Relaxed structures from a DFT study of these cases:
- bulk tetragonal (P4mm) BaTiO3; stress-free
- bulk CsCl-type RhAl; stress-free
- a shorted capacitor of tetragonal (P4mm) BaTiO3 (001) between Rh-ended RhAl(001) electrodes; 17 cation planes thick, ending in TiO2, CsCl-type RhAl strained to fit the film, abrupt single-domain model

They can include metastable forms, forms that only their symmetry keeps from distorting, and reference structures, such as a clean host or a free molecule. Many lattices were held, and may come from another functional. Learned potentials proposed many of the starting structures, and made any amorphous part.

A periodic stack of film and electrode (6 Al, 8 Ba, 26 O, 8 Rh and 9 Ti atoms), relaxed in r2SCAN+rVV10 with its third lattice vector free:
57
Lattice="3.9652 0 0 0 3.9652 0 0 0 45.5129" pbc="T T T"
O 1.983 0 1.938
O 0 1.983 1.938
Ti 1.983 1.983 2.055
O 1.983 1.983 3.916
Ba 0 0 4.009
O 1.983 0 5.98
O 0 1.983 5.98
Ti 1.983 1.983 6.093
Ba 0 0 8.05
O 1.983 1.983 7.956
O 1.983 0 10.022
O 0 1.983 10.022
Ti 1.983 1.983 10.135
O 1.983 1.983 11.997
Ba 0 0 12.091
O 1.983 0 14.061
O 0 1.983 14.061
Ti 1.983 1.983 14.174
O 1.983 1.983 16.036
Ba 0 0 16.129
O 1.983 0 18.099
O 0 1.983 18.099
Ti 1.983 1.983 18.211
O 1.983 1.983 20.075
Ba 0 0 20.166
O 1.983 0 22.135
O 0 1.983 22.135
Ti 1.983 1.983 22.242
O 1.983 1.983 24.114
Ba 0 0 24.196
O 1.983 0 26.159
O 0 1.983 26.159
Ti 1.983 1.983 26.251
O 1.983 1.983 28.144
Ba 0 0 28.219
O 1.983 0 30.109
O 0 1.983 30.109
Ti 1.983 1.983 30.198
Rh 1.983 0 32.198
Rh 0 1.983 32.198
Al 0 0 33.626
Al 1.983 1.983 33.664
Rh 1.983 0 35.234
Rh 0 1.983 35.234
Al 0 0 36.78
Al 1.983 1.983 36.782
Rh 1.983 0 38.324
Rh 0 1.983 38.324
Al 0 0 39.927
Al 1.983 1.983 39.906
Rh 1.983 0 41.362
Rh 0 1.983 41.362
O 1.983 0 43.452
O 0 1.983 43.452
Ti 1.983 1.983 43.533
O 1.983 1.983 45.394
Ba 0 0 45.473
